Relaxed structures from a DFT study of Si3H8 adsorbed on Si-terminated IrSi(011) (axes b < a < c)

They can include metastable forms and reference structures, such as a clean host or a free molecule. Learned potentials proposed many of the starting structures, and made any amorphous part.

A slab (H8Ir48Si51), relaxed in rev-vdW-DF2 with the first 48 atoms held:
107
Lattice="13.176 0 0 -5.5698 11.9409 0 0 0 25" pbc="T T F"
Si 6.923 2.416 6
Si -0.296 2.818 6
Si 2.237 5.401 6
Si 8.194 5.803 6
Si -2.449 8.386 6
Si 3.507 8.788 6
Si 6.04 11.371 6
Si -1.179 11.774 6
Ir 0.398 0.6 6.788
Ir 4.62 2.107 6.788
Ir 8.888 3.585 6.788
Ir -0.066 5.092 6.788
Ir 4.201 6.571 6.788
Ir 8.423 8.078 6.788
Ir -0.485 9.556 6.788
Ir 3.737 11.063 6.788
Ir 6.696 0.194 7.05
Ir 10.963 1.672 7.05
Ir 2.009 3.179 7.05
Ir 6.277 4.657 7.05
Ir -2.677 6.164 7.05
Ir 1.59 7.643 7.05
Ir 5.812 9.15 7.05
Ir -3.096 10.628 7.05
Si 2.703 0.961 7.837
Si 8.66 1.364 7.837
Si 11.193 3.947 7.837
Si 3.973 4.349 7.837
Si 6.506 6.932 7.837
Si -0.713 7.334 7.837
Si 1.82 9.917 7.837
Si 7.777 10.319 7.837
Si 12.434 0.724 8.916
Si 5.215 1.126 8.916
Si 7.747 3.709 8.916
Si 0.528 4.111 8.916
Si 3.061 6.694 8.916
Si 9.018 7.096 8.916
Si -1.625 9.68 8.916
Si 4.331 10.082 8.916
Ir 10.131 0.415 9.704
Ir 1.222 1.894 9.704
Ir 5.444 3.401 9.704
Ir 9.712 4.879 9.704
Ir 0.758 6.386 9.704
Ir 5.025 7.864 9.704
Ir -3.929 9.371 9.704
Ir 0.339 10.849 9.704
Ir 7.524 1.505 9.915
Ir -1.373 2.975 9.912
Ir 2.847 4.493 9.932
Ir 7.107 5.962 9.905
Ir -1.85 7.471 9.906
Ir 2.425 8.954 9.927
Ir 6.645 10.462 9.914
Ir -2.258 11.938 9.916
Si 9.511 2.652 10.743
Si -1.169 5.256 10.732
Si 7.322 8.237 10.739
Si 0.117 8.637 10.717
Si 2.626 11.239 10.737
Si -4.548 11.61 10.745
Si 3.495 2.281 10.756
Si 4.796 5.648 10.793
Si 0.148 2.145 11.882
Si 6.142 2.501 11.878
Si 8.587 5.121 11.872
Si 1.5 5.468 11.865
Si 3.934 8.079 11.868
Si -3.223 8.471 11.883
Si -0.758 11.097 11.881
Si 5.271 11.463 11.88
Ir 6.857 0.289 12.604
Ir 10.996 1.863 12.592
Ir 6.262 4.867 12.559
Ir -2.522 6.246 12.574
Ir 1.648 7.793 12.602
Ir 5.969 9.233 12.579
Ir -3.061 10.807 12.597
Ir 2.18 3.286 12.667
Ir 4.204 1.338 12.786
Ir 8.372 2.883 12.798
Ir -0.468 4.334 12.777
Ir 8.009 7.312 12.804
Ir -0.982 8.841 12.796
Ir 3.329 10.298 12.771
Ir 7.505 11.84 12.806
Ir 3.684 5.865 13.21
Si 9.117 0.638 13.401
Si 1.877 1.054 13.444
Si 10.355 4.046 13.41
Si -0.288 6.616 13.425
Si 8.227 9.6 13.4
Si 0.991 10.012 13.409
Si 4.465 3.6 13.481
Si 5.714 7.039 13.471
H 2.516 7.12 13.946
H 4.885 3.159 15.245
H -0.077 6.477 15.276
Si 2.987 5.533 15.503
H -0.026 4.125 15.831
Si 0.718 5.394 16.085
Si 3.983 3.628 16.442
H 3.429 6.648 16.415
H 3.15 2.417 16.71
H 4.979 3.825 17.541
H 0.458 5.863 17.486

A slab (H8Ir48Si51), relaxed in rev-vdW-DF2 with the first 48 atoms held:
107
Lattice="13.176 0 0 -5.5698 11.9409 0 0 0 25" pbc="T T F"
Si 6.923 2.416 6
Si -0.296 2.818 6
Si 2.237 5.401 6
Si 8.194 5.803 6
Si -2.449 8.386 6
Si 3.507 8.788 6
Si 6.04 11.371 6
Si -1.179 11.774 6
Ir 0.398 0.6 6.788
Ir 4.62 2.107 6.788
Ir 8.888 3.585 6.788
Ir -0.066 5.092 6.788
Ir 4.201 6.571 6.788
Ir 8.423 8.078 6.788
Ir -0.485 9.556 6.788
Ir 3.737 11.063 6.788
Ir 6.696 0.194 7.05
Ir 10.963 1.672 7.05
Ir 2.009 3.179 7.05
Ir 6.277 4.657 7.05
Ir -2.677 6.164 7.05
Ir 1.59 7.643 7.05
Ir 5.812 9.15 7.05
Ir -3.096 10.628 7.05
Si 2.703 0.961 7.837
Si 8.66 1.364 7.837
Si 11.193 3.947 7.837
Si 3.973 4.349 7.837
Si 6.506 6.932 7.837
Si -0.713 7.334 7.837
Si 1.82 9.917 7.837
Si 7.777 10.319 7.837
Si 12.434 0.724 8.916
Si 5.215 1.126 8.916
Si 7.747 3.709 8.916
Si 0.528 4.111 8.916
Si 3.061 6.694 8.916
Si 9.018 7.096 8.916
Si -1.625 9.68 8.916
Si 4.331 10.082 8.916
Ir 10.131 0.415 9.704
Ir 1.222 1.894 9.704
Ir 5.444 3.401 9.704
Ir 9.712 4.879 9.704
Ir 0.758 6.386 9.704
Ir 5.025 7.864 9.704
Ir -3.929 9.371 9.704
Ir 0.339 10.849 9.704
Ir 3.314 0.005 9.922
Ir 7.527 1.505 9.913
Ir -1.373 2.977 9.914
Ir 2.856 4.503 9.944
Ir 7.112 5.965 9.911
Ir -1.847 7.477 9.912
Ir 2.427 8.951 9.911
Ir 6.644 10.463 9.913
Si 9.51 2.653 10.744
Si -1.175 5.261 10.731
Si 7.321 8.243 10.737
Si 0.139 8.626 10.734
Si 2.63 11.232 10.745
Si -4.549 11.611 10.744
Si 3.501 2.279 10.769
Si 4.807 5.656 10.775
Si 0.141 2.146 11.88
Si 6.143 2.494 11.865
Si 8.591 5.127 11.873
Si 1.482 5.494 11.871
Si 3.912 8.088 11.881
Si -3.225 8.478 11.882
Si -0.76 11.108 11.887
Si 5.264 11.47 11.882
Ir 6.861 0.298 12.602
Ir 10.989 1.867 12.596
Ir 2.166 3.289 12.645
Ir 6.251 4.874 12.558
Ir -2.524 6.255 12.582
Ir 1.629 7.821 12.607
Ir 5.965 9.238 12.576
Ir -3.064 10.817 12.598
Ir 4.202 1.347 12.835
Ir 8.365 2.893 12.793
Ir -0.476 4.335 12.774
Ir 8.012 7.32 12.802
Ir -0.99 8.845 12.789
Ir 3.33 10.303 12.794
Ir 7.499 11.842 12.805
Ir 3.627 5.836 13.211
Si 9.113 0.648 13.413
Si 1.866 1.062 13.443
Si 10.351 4.054 13.411
Si -0.286 6.612 13.418
Si 5.71 7.043 13.428
Si 8.223 9.608 13.402
Si 0.992 10.019 13.401
Si 4.475 3.593 13.455
H 2.623 5.155 14.319
H -0.036 6.339 15.218
Si 3.15 7.081 15.217
H 3.608 8.514 15.255
H 0.798 10.252 15.55
Si 0.967 7.128 16.125
H -1.405 9.381 16.071
H 3.882 6.42 16.36
Si 0.039 9.266 16.427
H 0.793 6.365 17.412
H 0.266 9.695 17.843

A slab (H8Ir48Si51), relaxed in rev-vdW-DF2 with the first 48 atoms held:
107
Lattice="13.176 0 0 -5.5698 11.9409 0 0 0 25" pbc="T T F"
Si 6.923 2.416 6
Si -0.296 2.818 6
Si 2.237 5.401 6
Si 8.194 5.803 6
Si -2.449 8.386 6
Si 3.507 8.788 6
Si 6.04 11.371 6
Si -1.179 11.774 6
Ir 0.398 0.6 6.788
Ir 4.62 2.107 6.788
Ir 8.888 3.585 6.788
Ir -0.066 5.092 6.788
Ir 4.201 6.571 6.788
Ir 8.423 8.078 6.788
Ir -0.485 9.556 6.788
Ir 3.737 11.063 6.788
Ir 6.696 0.194 7.05
Ir 10.963 1.672 7.05
Ir 2.009 3.179 7.05
Ir 6.277 4.657 7.05
Ir -2.677 6.164 7.05
Ir 1.59 7.643 7.05
Ir 5.812 9.15 7.05
Ir -3.096 10.628 7.05
Si 2.703 0.961 7.837
Si 8.66 1.364 7.837
Si 11.193 3.947 7.837
Si 3.973 4.349 7.837
Si 6.506 6.932 7.837
Si -0.713 7.334 7.837
Si 1.82 9.917 7.837
Si 7.777 10.319 7.837
Si 12.434 0.724 8.916
Si 5.215 1.126 8.916
Si 7.747 3.709 8.916
Si 0.528 4.111 8.916
Si 3.061 6.694 8.916
Si 9.018 7.096 8.916
Si -1.625 9.68 8.916
Si 4.331 10.082 8.916
Ir 10.131 0.415 9.704
Ir 1.222 1.894 9.704
Ir 5.444 3.401 9.704
Ir 9.712 4.879 9.704
Ir 0.758 6.386 9.704
Ir 5.025 7.864 9.704
Ir -3.929 9.371 9.704
Ir 0.339 10.849 9.704
Ir 7.527 1.498 9.918
Ir -1.375 2.978 9.912
Ir 2.839 4.49 9.913
Ir 7.113 5.964 9.911
Ir -1.85 7.476 9.91
Ir 2.423 8.943 9.902
Ir 6.643 10.463 9.905
Ir -2.26 11.934 9.912
Si 3.515 2.274 10.749
Si 9.503 2.655 10.746
Si -1.175 5.262 10.739
Si 4.816 5.643 10.746
Si 7.319 8.247 10.742
Si 0.134 8.625 10.738
Si -4.554 11.61 10.748
Si 2.643 11.21 10.788
Si 0.126 2.163 11.88
Si 6.152 2.514 11.881
Si 8.611 5.155 11.88
Si 1.465 5.51 11.885
Si 3.917 8.159 11.877
Si -3.227 8.493 11.88
Si -0.759 11.128 11.878
Si 5.264 11.48 11.884
Ir 6.864 0.307 12.624
Ir 10.993 1.881 12.596
Ir 2.177 3.298 12.599
Ir 6.301 4.86 12.59
Ir -2.513 6.279 12.594
Ir 1.622 7.854 12.591
Ir 5.992 9.269 12.578
Ir -3.064 10.831 12.597
Ir 4.213 1.37 12.817
Ir 8.383 2.919 12.81
Ir -0.474 4.354 12.796
Ir 3.696 5.901 12.815
Ir 8.018 7.34 12.813
Ir -0.995 8.869 12.797
Ir 7.504 11.864 12.815
Ir 3.345 10.337 12.92
Si 9.109 0.708 13.416
Si 1.878 1.082 13.418
Si 4.427 3.658 13.416
Si 10.366 4.074 13.417
Si -0.267 6.642 13.414
Si 5.685 7.054 13.391
Si 8.233 9.626 13.421
Si 0.971 10.036 13.412
H 3.812 9.98 14.808
H -0.153 6.494 15.495
H 2.115 5.715 15.796
H 4.574 7.9 15.858
H 0.714 9.657 16.042
Si 3.84 9.175 16.123
Si 1.04 6.515 16.448
Si 1.64 8.758 16.818
H 4.613 9.997 17.106
H 0.588 5.84 17.705
H 1.469 9.069 18.273

A slab (H8Ir48Si51), relaxed in rev-vdW-DF2 with the first 48 atoms held:
107
Lattice="13.176 0 0 -5.5698 11.9409 0 0 0 25" pbc="T T F"
Si 6.923 2.416 6
Si -0.296 2.818 6
Si 2.237 5.401 6
Si 8.194 5.803 6
Si -2.449 8.386 6
Si 3.507 8.788 6
Si 6.04 11.371 6
Si -1.179 11.774 6
Ir 0.398 0.6 6.788
Ir 4.62 2.107 6.788
Ir 8.888 3.585 6.788
Ir -0.066 5.092 6.788
Ir 4.201 6.571 6.788
Ir 8.423 8.078 6.788
Ir -0.485 9.556 6.788
Ir 3.737 11.063 6.788
Ir 6.696 0.194 7.05
Ir 10.963 1.672 7.05
Ir 2.009 3.179 7.05
Ir 6.277 4.657 7.05
Ir -2.677 6.164 7.05
Ir 1.59 7.643 7.05
Ir 5.812 9.15 7.05
Ir -3.096 10.628 7.05
Si 2.703 0.961 7.837
Si 8.66 1.364 7.837
Si 11.193 3.947 7.837
Si 3.973 4.349 7.837
Si 6.506 6.932 7.837
Si -0.713 7.334 7.837
Si 1.82 9.917 7.837
Si 7.777 10.319 7.837
Si 12.434 0.724 8.916
Si 5.215 1.126 8.916
Si 7.747 3.709 8.916
Si 0.528 4.111 8.916
Si 3.061 6.694 8.916
Si 9.018 7.096 8.916
Si -1.625 9.68 8.916
Si 4.331 10.082 8.916
Ir 10.131 0.415 9.704
Ir 1.222 1.894 9.704
Ir 5.444 3.401 9.704
Ir 9.712 4.879 9.704
Ir 0.758 6.386 9.704
Ir 5.025 7.864 9.704
Ir -3.929 9.371 9.704
Ir 0.339 10.849 9.704
Ir 7.525 1.507 9.909
Ir -1.374 2.979 9.907
Ir 2.839 4.49 9.913
Ir 7.114 5.963 9.912
Ir -1.848 7.475 9.913
Ir 2.428 8.949 9.914
Ir 6.642 10.46 9.911
Ir -2.26 11.933 9.913
Si 3.512 2.274 10.749
Si 9.509 2.654 10.739
Si -1.174 5.26 10.749
Si 4.82 5.639 10.747
Si 7.318 8.245 10.747
Si 0.133 8.623 10.746
Si 2.631 11.231 10.739
Si -4.554 11.609 10.75
Si 0.122 2.16 11.882
Si 6.142 2.512 11.88
Si 8.613 5.148 11.884
Si 1.463 5.5 11.884
Si 3.924 8.124 11.881
Si -3.224 8.486 11.884
Si -0.771 11.116 11.883
Si 5.266 11.472 11.889
Ir 6.861 0.299 12.58
Ir 10.991 1.872 12.58
Ir 2.173 3.289 12.602
Ir 6.306 4.851 12.593
Ir -2.515 6.273 12.603
Ir 1.618 7.837 12.597
Ir 5.976 9.259 12.595
Ir -3.07 10.825 12.602
Ir 4.209 1.364 12.816
Ir 8.376 2.895 12.796
Ir -0.476 4.348 12.811
Ir 3.7 5.884 12.813
Ir 8.014 7.335 12.813
Ir -0.99 8.87 12.809
Ir 3.328 10.316 12.801
Ir 7.499 11.857 12.816
Si 9.105 0.669 13.424
Si 1.872 1.076 13.422
Si 4.426 3.648 13.42
Si 10.36 4.051 13.417
Si -0.261 6.63 13.417
Si 5.681 7.042 13.415
Si 8.227 9.619 13.42
Si 0.99 10.032 13.399
H 9.268 0.7 15.338
H 3.487 8.859 15.57
H 5.883 1.216 15.967
H 0.279 10.714 15.998
H 5.628 9.835 16.263
Si 4.17 9.739 16.562
Si 0.851 11.94 16.64
Si 3.205 11.881 16.589
H 9.331 0.764 17.712
H 3.979 9.173 17.935
H 0.463 11.937 18.085

A slab (H8Ir48Si51), relaxed in rev-vdW-DF2 with the first 48 atoms held:
107
Lattice="13.176 0 0 -5.5698 11.9409 0 0 0 25" pbc="T T F"
Si 6.923 2.416 6
Si -0.296 2.818 6
Si 2.237 5.401 6
Si 8.194 5.803 6
Si -2.449 8.386 6
Si 3.507 8.788 6
Si 6.04 11.371 6
Si -1.179 11.774 6
Ir 0.398 0.6 6.788
Ir 4.62 2.107 6.788
Ir 8.888 3.585 6.788
Ir -0.066 5.092 6.788
Ir 4.201 6.571 6.788
Ir 8.423 8.078 6.788
Ir -0.485 9.556 6.788
Ir 3.737 11.063 6.788
Ir 6.696 0.194 7.05
Ir 10.963 1.672 7.05
Ir 2.009 3.179 7.05
Ir 6.277 4.657 7.05
Ir -2.677 6.164 7.05
Ir 1.59 7.643 7.05
Ir 5.812 9.15 7.05
Ir -3.096 10.628 7.05
Si 2.703 0.961 7.837
Si 8.66 1.364 7.837
Si 11.193 3.947 7.837
Si 3.973 4.349 7.837
Si 6.506 6.932 7.837
Si -0.713 7.334 7.837
Si 1.82 9.917 7.837
Si 7.777 10.319 7.837
Si 12.434 0.724 8.916
Si 5.215 1.126 8.916
Si 7.747 3.709 8.916
Si 0.528 4.111 8.916
Si 3.061 6.694 8.916
Si 9.018 7.096 8.916
Si -1.625 9.68 8.916
Si 4.331 10.082 8.916
Ir 10.131 0.415 9.704
Ir 1.222 1.894 9.704
Ir 5.444 3.401 9.704
Ir 9.712 4.879 9.704
Ir 0.758 6.386 9.704
Ir 5.025 7.864 9.704
Ir -3.929 9.371 9.704
Ir 0.339 10.849 9.704
Ir 3.314 0 9.919
Ir 7.524 1.505 9.916
Ir -1.373 2.977 9.915
Ir 2.847 4.495 9.922
Ir 7.107 5.961 9.907
Ir -1.85 7.475 9.907
Ir 2.424 8.954 9.929
Ir 6.645 10.461 9.915
Si 9.508 2.653 10.742
Si -1.177 5.265 10.725
Si 7.324 8.236 10.742
Si 0.121 8.636 10.728
Si 2.625 11.239 10.74
Si -4.546 11.607 10.744
Si 3.509 2.275 10.757
Si 4.797 5.646 10.794
Si 0.13 2.132 11.874
Si 6.146 2.501 11.877
Si 8.589 5.127 11.876
Si 1.489 5.483 11.859
Si 3.932 8.083 11.868
Si -3.217 8.471 11.886
Si -0.758 11.102 11.889
Si 5.267 11.461 11.88
Ir 6.853 0.291 12.61
Ir 10.987 1.856 12.59
Ir 2.165 3.287 12.605
Ir 6.26 4.863 12.575
Ir -2.516 6.247 12.581
Ir 1.651 7.795 12.625
Ir 5.972 9.235 12.58
Ir -3.06 10.811 12.598
Ir 4.202 1.355 12.827
Ir 8.373 2.887 12.797
Ir -0.472 4.322 12.755
Ir 8.012 7.314 12.811
Ir -0.977 8.838 12.802
Ir 3.326 10.298 12.774
Ir 7.504 11.837 12.806
Ir 3.684 5.872 13.194
Si 9.113 0.638 13.409
Si 1.872 1.06 13.437
Si 4.44 3.615 13.448
Si 10.36 4.047 13.405
Si -0.277 6.6 13.447
Si 8.23 9.602 13.405
Si 0.991 10.011 13.417
Si 5.713 7.048 13.469
H 2.54 7.064 13.967
H 0.073 6.389 15.218
Si 3.125 5.251 15.482
H -0.073 2.389 15.557
H 3.491 3.857 15.948
Si 0.87 5.419 16.175
H 11.271 3.828 16.29
Si -0.456 3.502 16.47
H 3.845 6.146 16.452
H 0.78 6.254 17.422
H -0.239 3.075 17.889
